Relaxed crystal structures

Sb3OSe3 (P63/m), relaxed in r2SCAN+rVV10:
{"group": "P6_3/m", "cell": {"a": 8.43, "c": 5.939}, "sites": [["Sb", "6h", 0.0987, 0.4014, 0.25], ["O", "2c", "1/3", "2/3", 0.25], ["Se", "6h", 0.3858, 0.3137, 0.25]]}

Sb3OS3 (P63/m), relaxed in r2SCAN+rVV10:
{"group": "P6_3/m", "cell": {"a": 8.204, "c": 5.733}, "sites": [["Sb", "6h", 0.0875, 0.3999, 0.25], ["O", "2c", "1/3", "2/3", 0.25], ["S", "6h", 0.3904, 0.3252, 0.25]]}

Bi3OS3 (P63/m), relaxed in r2SCAN+rVV10:
{"group": "P6_3/m", "cell": {"a": 8.384, "c": 5.88}, "sites": [["Bi", "6h", 0.0854, 0.3918, 0.25], ["O", "2c", "1/3", "2/3", 0.25], ["S", "6h", 0.373, 0.3105, 0.25]]}

Sb3OTe3 (P63/m), relaxed in r2SCAN+rVV10:
{"group": "P6_3/m", "cell": {"a": 8.787, "c": 6.322}, "sites": [["Sb", "6h", 0.112, 0.4064, 0.25], ["O", "2c", "1/3", "2/3", 0.25], ["Te", "6h", 0.3843, 0.2987, 0.25]]}
